Relaxed crystal structures

PtSnO4 (I41md), relaxed in HSE06:
{"group": "I4_1md", "cell": {"a": 6.547, "c": 6.356}, "sites": [["Pt", "4a", 0, 0, 0], ["Sn", "4a", 0, 0, 0.4949], ["O", "8b", 0, 0.3069, 0.0009], ["O", "8b", 0, 0.3095, 0.492]]}

PtSnO4 (Cmmm), relaxed in HSE06:
{"group": "Cmmm", "cell": {"a": 6.524, "b": 6.588, "c": 3.174}, "sites": [["Pt", "2a", 0, 0, 0], ["Sn", "2c", 0.5, 0, 0.5], ["O", "4g", 0.3039, 0, 0], ["O", "4j", 0, 0.1857, 0.5]]}
